Relaxed structures: P4/nmm PrOCl(001) on Cmcm Ta3N5(001)

5 cells of PrOCl(001) on 4 of Ta3N5(001), with [100] along [100]; the film is strained by +0.7% and −4.8% in the plane and +2.5% along its normal. The learned potential PET-MAD placed the film on the substrate, for up to three pairs of terminations. DFT then relaxed up to 6 Å on each side of the interface, with the rest of the substrate held and the rest of the film rigid, and the same atoms of each slab alone.

The interface (30 Cl, 100 N, 30 O, 30 Pr and 60 Ta atoms), relaxed in r2SCAN+rVV10:
250
Lattice="3.874 0 0 0 20.4808 0 0 0 60.48" pbc="T T F"
N 1.934 2.02 7.077
N 3.871 7.14 7.077
N 1.934 12.26 7.077
N 3.871 17.38 7.077
Ta 3.871 1.461 7.343
Ta 1.934 6.581 7.343
Ta 3.871 11.702 7.343
Ta 1.934 16.822 7.343
N 1.935 4.817 7.799
N 3.872 9.937 7.799
N 1.935 15.057 7.799
N 3.872 20.177 7.799
Ta 1.936 3.241 8.902
Ta 3.873 8.361 8.902
Ta 1.936 13.481 8.902
Ta 3.873 18.601 8.902
N 3.873 2.507 9.012
N 1.936 7.627 9.012
N 3.873 12.748 9.012
N 1.936 17.868 9.012
N 1.939 4.658 10.41
N 0.002 9.778 10.41
N 1.939 14.898 10.41
N 0.002 20.018 10.41
N 1.937 1.987 10.814
N 3.873 7.107 10.814
N 1.937 12.227 10.814
N 3.873 17.347 10.814
Ta 0.002 1.381 11.011
Ta 1.94 6.501 11.011
Ta 0.002 11.621 11.011
Ta 1.94 16.741 11.011
Ta 1.937 3.752 12.224
Ta 0 8.872 12.224
Ta 1.937 13.992 12.224
Ta 0 19.112 12.224
N 0 3.158 12.364
N 1.937 8.278 12.364
N 0 13.398 12.364
N 1.937 18.518 12.364
N 0 0.482 12.832
N 1.937 5.602 12.832
N 0 10.722 12.832
N 1.937 15.842 12.832
Ta 0 2.016 14.175
N 1.937 2.694 14.175
Ta 1.937 7.136 14.175
N 0 7.814 14.175
Ta 0 12.257 14.175
N 1.937 12.934 14.175
Ta 1.937 17.377 14.175
N 0 18.054 14.175
N 0 0.482 15.519
N 1.937 5.602 15.519
N 0 10.722 15.519
N 1.937 15.842 15.519
N 0 3.158 15.987
N 1.937 8.278 15.987
N 0 13.398 15.987
N 1.937 18.518 15.987
Ta 1.937 3.752 16.127
Ta 0 8.872 16.127
Ta 1.937 13.992 16.127
Ta 0 19.112 16.127
Ta 0 1.369 17.36
Ta 1.937 6.489 17.36
Ta 0 11.609 17.36
Ta 1.937 16.729 17.36
N 1.937 1.963 17.5
N 0 7.083 17.5
N 1.937 12.203 17.5
N 0 17.323 17.5
N 1.937 4.639 17.968
N 0 9.759 17.968
N 1.937 14.879 17.968
N 0 19.999 17.968
N 0 2.426 19.311
Ta 1.937 3.104 19.311
N 1.937 7.547 19.311
Ta 0 8.224 19.311
N 0 12.667 19.311
Ta 1.937 13.344 19.311
N 1.937 17.787 19.311
Ta 0 18.464 19.311
N 1.937 4.639 20.655
N 0 9.759 20.655
N 1.937 14.879 20.655
N 0 19.999 20.655
N 1.937 1.963 21.123
N 0 7.083 21.123
N 1.937 12.203 21.123
N 0 17.323 21.123
Ta 0 1.369 21.263
Ta 1.937 6.489 21.263
Ta 0 11.609 21.263
Ta 1.937 16.729 21.263
Ta 1.937 3.752 22.496
Ta 0 8.872 22.496
Ta 1.937 13.992 22.496
Ta 0 19.112 22.496
N 0 3.158 22.636
N 1.937 8.278 22.636
N 0 13.398 22.636
N 1.937 18.518 22.636
N 0 0.482 23.104
N 1.937 5.602 23.104
N 0 10.722 23.104
N 1.937 15.842 23.104
Ta 0 2.016 24.447
N 1.937 2.694 24.447
Ta 1.937 7.136 24.447
N 0 7.814 24.447
Ta 0 12.257 24.447
N 1.937 12.934 24.447
Ta 1.937 17.377 24.447
N 0 18.054 24.447
N 0 0.482 25.791
N 1.937 5.602 25.791
N 0 10.722 25.791
N 1.937 15.842 25.791
N 0 3.158 26.259
N 1.937 8.278 26.259
N 0 13.398 26.259
N 1.937 18.518 26.259
Ta 1.937 3.752 26.399
Ta 0 8.872 26.399
Ta 1.937 13.992 26.399
Ta 0 19.112 26.399
Ta 3.861 1.39 27.602
Ta 1.956 6.518 27.6
Ta 3.858 11.633 27.604
Ta 1.946 16.745 27.606
N 1.916 1.975 27.805
N 0.028 7.096 27.795
N 1.914 12.218 27.806
N 0.016 17.339 27.822
N 1.919 4.66 28.217
N 0.023 9.778 28.206
N 1.912 14.89 28.206
N 0.021 20.012 28.223
N 3.812 2.51 29.593
N 2.011 7.609 29.586
N 3.81 12.71 29.628
Ta 1.877 3.264 29.686
Ta 0.072 8.356 29.669
Ta 1.874 13.466 29.689
N 1.99 17.864 29.651
Ta 0.052 18.632 29.715
N 3.867 9.901 30.846
N 1.947 15.02 30.81
N 1.974 4.777 30.915
N 3.84 20.148 30.9
Ta 3.788 1.469 31.27
Ta 2.027 6.573 31.287
Ta 3.797 11.662 31.32
Ta 2.011 16.779 31.296
N 1.835 1.985 31.429
N 0.117 7.141 31.438
N 1.832 12.257 31.544
N 0.092 17.315 31.567
Cl 3.259 2.571 33.939
Cl 3.161 10.842 33.943
Cl 2.844 15.061 33.936
Cl 2.59 6.666 33.967
Cl 2.835 19.116 34.019
Pr 1.026 12.956 35.297
Pr 0.948 17.038 35.332
Pr 1.02 0.568 35.4
Pr 0.974 4.658 35.395
Pr 0.983 8.811 35.367
O 1.022 10.873 36.541
O 0.979 14.96 36.547
O 1.024 2.646 36.606
O 2.919 4.695 36.64
O 0.953 6.754 36.576
O 2.923 8.809 36.612
O 2.947 12.917 36.574
O 2.901 17.005 36.629
O 0.975 19.034 36.619
O 2.947 0.606 36.679
Pr 2.901 6.755 37.85
Pr 2.95 10.888 37.812
Pr 2.919 14.967 37.81
Pr 2.951 2.636 37.876
Pr 2.917 19.027 37.87
Cl 0.991 0.614 39.199
Cl 0.991 4.71 39.199
Cl 0.991 8.806 39.199
Cl 0.991 12.902 39.199
Cl 0.991 16.998 39.199
Cl 2.928 2.662 40.975
Cl 2.928 6.758 40.975
Cl 2.928 10.854 40.975
Cl 2.928 14.95 40.975
Cl 2.928 19.047 40.975
Pr 0.99 0.614 42.332
Pr 0.99 4.71 42.332
Pr 0.99 8.807 42.332
Pr 0.99 12.903 42.332
Pr 0.99 16.999 42.332
O 2.928 0.614 43.596
O 0.991 2.662 43.553
O 2.928 4.71 43.596
O 0.991 6.758 43.553
O 2.928 8.807 43.596
O 0.991 10.855 43.553
O 2.928 12.903 43.596
O 0.991 14.951 43.553
O 2.928 16.999 43.596
O 0.991 19.047 43.553
Pr 2.927 2.662 44.817
Pr 2.927 6.758 44.817
Pr 2.927 10.854 44.817
Pr 2.927 14.95 44.817
Pr 2.927 19.047 44.817
Cl 0.991 0.614 46.174
Cl 0.991 4.71 46.174
Cl 0.991 8.806 46.174
Cl 0.991 12.902 46.174
Cl 0.991 16.998 46.174
Cl 2.928 2.662 47.95
Cl 2.928 6.758 47.95
Cl 2.928 10.854 47.95
Cl 2.928 14.95 47.95
Cl 2.928 19.047 47.95
Pr 0.992 0.616 49.346
Pr 0.992 4.712 49.346
Pr 0.992 8.808 49.346
Pr 0.992 12.904 49.346
Pr 0.992 17 49.346
O 2.933 0.615 50.627
O 0.994 2.662 50.589
O 2.933 4.711 50.627
O 0.994 6.759 50.589
O 2.933 8.808 50.627
O 0.994 10.855 50.589
O 2.933 12.904 50.627
O 0.994 14.951 50.589
O 2.933 17 50.627
O 0.994 19.047 50.589
Pr 2.93 2.661 51.875
Pr 2.93 6.757 51.875
Pr 2.93 10.853 51.875
Pr 2.93 14.949 51.875
Pr 2.93 19.046 51.875
Cl 0.99 0.615 53.326
Cl 0.99 4.711 53.326
Cl 0.99 8.807 53.326
Cl 0.99 12.903 53.326
Cl 0.99 16.999 53.326

The strained slab of P4/nmm PrOCl(001) alone (30 Cl, 30 O and 30 Pr atoms), relaxed in r2SCAN+rVV10:
90
Lattice="3.874 0 0 0 20.4808 0 0 0 33.6" pbc="T T F"
Cl 2.929 2.669 7.149
Cl 2.929 6.765 7.149
Cl 2.929 10.861 7.149
Cl 2.929 14.957 7.149
Cl 2.928 19.054 7.149
Pr 0.991 0.621 8.585
Pr 0.991 4.717 8.585
Pr 0.991 8.813 8.585
Pr 0.991 12.909 8.585
Pr 0.991 17.005 8.585
O 0.991 2.669 9.797
O 0.991 6.765 9.797
O 0.991 10.861 9.797
O 0.991 14.957 9.797
O 0.991 19.054 9.797
O 2.928 0.621 9.855
O 2.928 4.717 9.855
O 2.928 8.813 9.855
O 2.928 12.909 9.855
O 2.928 17.006 9.855
Pr 2.929 2.669 11.067
Pr 2.929 6.765 11.067
Pr 2.929 10.861 11.067
Pr 2.929 14.957 11.067
Pr 2.928 19.054 11.067
Cl 0.991 0.62 12.427
Cl 0.991 4.717 12.427
Cl 0.991 8.813 12.427
Cl 0.991 12.909 12.427
Cl 0.991 17.005 12.427
Cl 2.929 2.669 14.202
Cl 2.929 6.765 14.202
Cl 2.929 10.861 14.202
Cl 2.929 14.957 14.202
Cl 2.929 19.053 14.202
Pr 0.991 0.621 15.559
Pr 0.991 4.717 15.559
Pr 0.991 8.813 15.559
Pr 0.991 12.91 15.559
Pr 0.991 17.006 15.559
O 2.928 0.621 16.823
O 0.991 2.669 16.78
O 2.928 4.717 16.823
O 0.991 6.765 16.78
O 2.928 8.813 16.823
O 0.991 10.862 16.78
O 2.928 12.91 16.823
O 0.991 14.958 16.78
O 2.928 17.006 16.823
O 0.991 19.054 16.78
Pr 2.928 2.669 18.044
Pr 2.928 6.765 18.044
Pr 2.928 10.861 18.044
Pr 2.928 14.957 18.044
Pr 2.928 19.054 18.044
Cl 0.991 0.62 19.401
Cl 0.991 4.717 19.401
Cl 0.991 8.813 19.401
Cl 0.991 12.909 19.401
Cl 0.991 17.005 19.401
Cl 2.929 2.669 21.177
Cl 2.929 6.765 21.177
Cl 2.929 10.861 21.177
Cl 2.929 14.957 21.177
Cl 2.929 19.053 21.177
Pr 0.993 0.623 22.573
Pr 0.993 4.719 22.573
Pr 0.993 8.815 22.573
Pr 0.993 12.911 22.573
Pr 0.993 17.007 22.573
O 0.994 2.669 23.816
O 0.994 6.766 23.816
O 0.994 10.862 23.816
O 0.994 14.958 23.816
O 0.994 19.054 23.816
O 2.933 0.622 23.854
O 2.933 4.718 23.854
O 2.933 8.815 23.854
O 2.933 12.911 23.854
O 2.933 17.007 23.854
Pr 2.93 2.668 25.102
Pr 2.93 6.764 25.102
Pr 2.93 10.86 25.102
Pr 2.93 14.956 25.102
Pr 2.93 19.052 25.102
Cl 0.99 0.621 26.554
Cl 0.99 4.718 26.554
Cl 0.99 8.814 26.554
Cl 0.99 12.91 26.554
Cl 0.99 17.006 26.554
